Relaxed structures from a DFT study of PH2 adsorbed on Al-terminated RuAl(100)

They can include metastable forms and reference structures, such as a clean host or a free molecule. Learned potentials proposed many of the starting structures, and made any amorphous part.

A slab (Al48H2PRu36), relaxed in rev-vdW-DF2 with the first 48 atoms held:
87
Lattice="10.7907 0 0 -4.1503 9.9606 0 0 0 25" pbc="T T F"
Al 0 0 6
Al 4.15 0.83 6
Al 8.3 1.66 6
Al 1.66 2.49 6
Al 5.81 3.32 6
Al -0.83 4.15 6
Al 3.32 4.98 6
Al 7.471 5.81 6
Al 0.83 6.64 6
Al 4.98 7.471 6
Al -1.66 8.3 6
Al 2.49 9.131 6
Ru 2.075 0.415 7.496
Ru 6.225 1.245 7.496
Ru -0.415 2.075 7.496
Ru 3.735 2.905 7.496
Ru 7.886 3.735 7.496
Ru 1.245 4.565 7.496
Ru 5.395 5.395 7.496
Ru -1.245 6.225 7.496
Ru 2.905 7.056 7.496
Ru 7.055 7.886 7.496
Ru 0.415 8.716 7.496
Ru 4.565 9.546 7.496
Al 0 0 8.993
Al 4.15 0.83 8.993
Al 8.3 1.66 8.993
Al 1.66 2.49 8.993
Al 5.81 3.32 8.993
Al -0.83 4.15 8.993
Al 3.32 4.98 8.993
Al 7.471 5.81 8.993
Al 0.83 6.64 8.993
Al 4.98 7.471 8.993
Al -1.66 8.3 8.993
Al 2.49 9.131 8.993
Ru 2.075 0.415 10.489
Ru 6.225 1.245 10.489
Ru -0.415 2.075 10.489
Ru 3.735 2.905 10.489
Ru 7.886 3.735 10.489
Ru 1.245 4.565 10.489
Ru 5.395 5.395 10.489
Ru -1.245 6.225 10.489
Ru 2.905 7.056 10.489
Ru 7.055 7.886 10.489
Ru 0.415 8.716 10.489
Ru 4.565 9.546 10.489
Al 4.14 0.833 11.968
Al 8.303 1.659 11.965
Al 1.66 2.49 11.981
Al 5.808 3.322 11.965
Al -0.82 4.147 11.968
Al 3.316 4.983 11.976
Al 7.464 5.818 11.968
Al 0.839 6.634 11.983
Al 4.981 7.471 11.98
Al -1.67 8.307 11.983
Al 2.497 9.123 11.968
Al -4.146 9.958 11.976
Ru 6.227 1.248 13.518
Ru -0.417 2.077 13.527
Ru 3.737 2.904 13.527
Ru 7.884 3.732 13.519
Ru 5.398 5.394 13.527
Ru -1.24 6.233 13.487
Ru 0.41 8.709 13.487
Ru 4.563 9.547 13.526
Ru 2.075 0.398 13.558
Ru 1.245 4.582 13.559
Ru 2.889 7.049 13.558
Ru 7.071 7.892 13.559
Al 10.786 0.003 14.807
Al 4.156 0.807 14.78
Al 8.302 1.659 14.795
Al 1.66 2.49 14.789
Al 5.808 3.321 14.795
Al -0.837 4.173 14.78
Al 3.325 4.977 14.807
Al 7.494 5.813 14.78
Al 4.98 7.471 14.789
Al 2.466 9.128 14.779
Al 0.801 6.659 14.94
Al -1.632 8.281 14.94
P -0.413 7.474 16.926
H 0.197 8.382 17.85
H -1.014 6.579 17.868

A slab (Al48H2PRu36), relaxed in rev-vdW-DF2 with the first 48 atoms held:
87
Lattice="10.7907 0 0 -4.1503 9.9606 0 0 0 25" pbc="T T F"
Al 0 0 6
Al 4.15 0.83 6
Al 8.3 1.66 6
Al 1.66 2.49 6
Al 5.81 3.32 6
Al -0.83 4.15 6
Al 3.32 4.98 6
Al 7.471 5.81 6
Al 0.83 6.64 6
Al 4.98 7.471 6
Al -1.66 8.3 6
Al 2.49 9.131 6
Ru 2.075 0.415 7.496
Ru 6.225 1.245 7.496
Ru -0.415 2.075 7.496
Ru 3.735 2.905 7.496
Ru 7.886 3.735 7.496
Ru 1.245 4.565 7.496
Ru 5.395 5.395 7.496
Ru -1.245 6.225 7.496
Ru 2.905 7.056 7.496
Ru 7.055 7.886 7.496
Ru 0.415 8.716 7.496
Ru 4.565 9.546 7.496
Al 0 0 8.993
Al 4.15 0.83 8.993
Al 8.3 1.66 8.993
Al 1.66 2.49 8.993
Al 5.81 3.32 8.993
Al -0.83 4.15 8.993
Al 3.32 4.98 8.993
Al 7.471 5.81 8.993
Al 0.83 6.64 8.993
Al 4.98 7.471 8.993
Al -1.66 8.3 8.993
Al 2.49 9.131 8.993
Ru 2.075 0.415 10.489
Ru 6.225 1.245 10.489
Ru -0.415 2.075 10.489
Ru 3.735 2.905 10.489
Ru 7.886 3.735 10.489
Ru 1.245 4.565 10.489
Ru 5.395 5.395 10.489
Ru -1.245 6.225 10.489
Ru 2.905 7.056 10.489
Ru 7.055 7.886 10.489
Ru 0.415 8.716 10.489
Ru 4.565 9.546 10.489
Al 10.788 0.002 11.965
Al 4.16 0.827 11.968
Al 8.297 1.663 11.976
Al 1.653 2.498 11.968
Al 5.82 3.314 11.983
Al -0.83 4.15 11.981
Al 3.311 4.987 11.983
Al 7.477 5.803 11.968
Al 0.834 6.638 11.975
Al 4.971 7.474 11.968
Al -1.658 8.299 11.965
Al 2.49 9.131 11.98
Ru 2.073 0.412 13.519
Ru -0.413 2.074 13.527
Ru 3.74 2.912 13.488
Ru 5.39 5.388 13.488
Ru -1.247 6.227 13.527
Ru 7.057 7.888 13.519
Ru 0.413 8.717 13.527
Ru 4.567 9.544 13.527
Ru 6.225 1.262 13.558
Ru 7.87 3.729 13.558
Ru 1.261 4.572 13.558
Ru 2.905 7.039 13.558
Al 10.789 0.001 14.795
Al 4.144 0.853 14.78
Al 8.305 1.657 14.808
Al 1.684 2.493 14.78
Al -0.83 4.15 14.79
Al 7.447 5.807 14.78
Al 0.825 6.644 14.807
Al 4.986 7.448 14.779
Al -1.658 8.299 14.795
Al 2.49 9.13 14.79
Al 5.782 3.339 14.939
Al 3.348 4.962 14.939
P 4.567 4.152 16.925
H 3.962 3.248 17.858
H 5.174 5.062 17.85
